Relaxed surfaces of Cs2InBTe5 (Pc)

Miller indices refer to the conventional cell with roughly a = 8.0 Å, b = 13.7 Å, c = 7.0 Å, beta = 110.0°. A slab's termination, or an adsorbate's site, needn't be the most stable one. Unless it was free, the lattice is the bulk crystal's, which may come from another functional.

A (110) slab (4 B, 8 Cs, 4 In and 20 Te atoms), relaxed in r2SCAN+rVV10 with the first 12 atoms held:
36
Lattice="6.8528 0 0 -2.6093 15.7481 0 0 0 27.8155" pbc="T T F"
Te 1.377 5.326 11.539
Te 4.803 3.847 12.372
Te 2.546 10.972 12.477
Cs 4.628 7.611 12.809
Cs 3.113 15.421 12.892
Te 2.476 0.094 14.923
Cs 1.202 3.749 14.984
Cs -0.313 11.727 14.973
Te 0.849 7.672 15.494
Te 2.957 9.39 15.958
Te 4.276 6.013 16.428
Te 3.293 13.246 16.385
Te 2.508 12.081 8.198
Cs 1.116 15.711 8.487
Cs 2.408 7.897 8.709
Te 3.384 3.848 8.781
Te 5.512 5.55 9.168
Te 0.05 2.227 9.69
Te -0.929 9.432 9.72
In 4.25 11.61 10.324
In 0.813 11.529 10.352
B -0.461 4.215 10.743
B 2.955 3.752 11.035
Te -0.863 13.649 11.102
Te 2.088 1.726 11.479
In -1.829 15.326 17.122
In 1.605 15.39 17.074
Te 5.949 1.782 17.537
B 3.771 7.987 17.518
B 0.354 7.569 17.748
Te -0.456 5.513 18.129
Te -1.255 9.075 18.338
Cs 2.798 3.423 19.066
Te 2.18 7.629 19.108
Cs 1.835 11.37 19.302
Te -0.078 14.895 19.252

A (11-1) slab (6 B, 12 Cs, 6 In and 30 Te atoms), relaxed in r2SCAN+rVV10 with the first 21 atoms held:
54
Lattice="8.8161 0 0 -3.2985 14.9788 0 0 0 32.0621" pbc="T T F"
Cs 5.207 14.003 12.867
Cs 4.032 1.419 13.693
Cs 6.856 8.739 13.841
Te -0.053 12.222 13.784
Te 5.851 5.044 14.413
In -0.684 3.432 14.515
B 3.031 10.909 15.02
Te 2.055 12.884 15.435
Te 1.528 4.492 15.832
Te 1.596 9.273 15.772
Te 7.5 1.11 15.969
Te 4.987 11.055 16.193
Te 3.704 7.611 16.405
In 0.965 2.129 17.223
Te 3.177 0.442 17.338
B 4.681 9.256 17.574
Cs 5.681 4.098 18.144
Te 6.636 8.295 18.263
Cs -0.311 11.594 18.37
Cs 4.032 13.989 19.195
Te 3.245 9.813 19.286
Cs -0.495 3.189 8.246
Te 1.738 6.511 8.611
Cs 3.618 10.105 8.927
Te 4.931 14.227 9.091
In 4.027 5.477 9.354
Te 1.95 0.235 9.514
Te -1.756 11.653 10.099
B -0.428 13.374 10.054
Te 4.801 2.963 10.179
Te 6.2 7.001 10.207
Te 1.644 13.332 10.675
Te 0.303 9.905 10.923
In 6.535 4.618 11.684
Te 0.2 3.299 11.879
B 1.334 11.541 12.072
Cs 2.309 6.678 12.718
Te 3.329 10.679 12.772
Cs 1.367 6.3 19.332
Te 0.34 2.583 19.905
In 2.624 0.96 20.068
B 6.297 8.569 20.511
Te 5.344 10.593 20.876
Te 4.84 7 21.287
Te 4.836 2.052 21.368
Te -0.599 8.685 21.712
Te -1.114 13.658 21.7
Te 6.858 5.252 22.009
B -0.362 6.641 22.423
In 1.402 14.482 22.443
Te 1.35 5.743 23.284
Te 3.563 13.279 23.301
Cs -0.185 1.799 23.472
Cs 2.731 9.413 23.492

A (021) slab (6 B, 12 Cs, 6 In and 30 Te atoms), relaxed in r2SCAN+rVV10 with the first 21 atoms held:
54
Lattice="8.1563 0 0 4.3845 18.8918 0 0 0 30.9424" pbc="T T F"
Te 8.071 13.733 12.906
Te 10.607 10.861 13.321
Te 1.365 4.545 13.415
Te 0.269 0.15 13.725
In 2.363 2.003 14.012
Te 6.975 10.119 13.955
Te 7.483 7.55 14.823
B 8.937 10.887 14.885
Cs 3.522 7.26 15.136
Cs 9.899 16.904 15.067
Te 8.579 13.007 15.518
Cs 6.61 3.323 15.624
Cs 4.618 12.711 15.825
In 5.652 18.586 16.296
Te 3.284 1.609 16.61
Te 9.511 9.862 16.846
Te 6.572 16.013 16.832
B 7.841 8.299 16.906
Te 5.879 9.27 17.622
Te 8.415 6.398 18.037
Te 7.329 0.082 18.131
Te 6.102 8.635 8.165
Te 9.705 18.094 8.386
Te 2.595 5.135 8.955
Te 9.653 14.831 9.037
In 4.773 6.78 9.414
Te 9.759 12.13 10.021
Cs 5.614 11.625 10.419
Cs 7.586 2.748 10.453
B 10.846 15.55 10.692
Te 11.039 17.683 10.724
Cs 8.783 8.054 10.923
Cs 6.95 17.119 10.916
In 3.392 4.23 11.472
Te 5.588 5.907 11.943
Te 4.219 1.596 11.973
B 10.015 12.736 12.162
Te 3.509 14.354 12.298
Te 10.54 14.661 18.497
Te 4.748 5.698 18.637
In 4.571 16.42 18.785
Te 5.27 3.077 19.439
B 6.7 6.435 19.588
Cs 1.38 2.957 19.734
Cs 7.752 12.278 19.722
Cs 8.677 17.817 20.09
Te 6.346 8.58 20.236
Cs 2.416 8.131 20.721
In 3.521 13.72 20.863
B 6.423 3.415 21.232
Te 5.533 15.563 21.273
Te 7.221 5.409 21.548
Te 10.755 11.633 22.109
Te 6.783 1.585 22.199
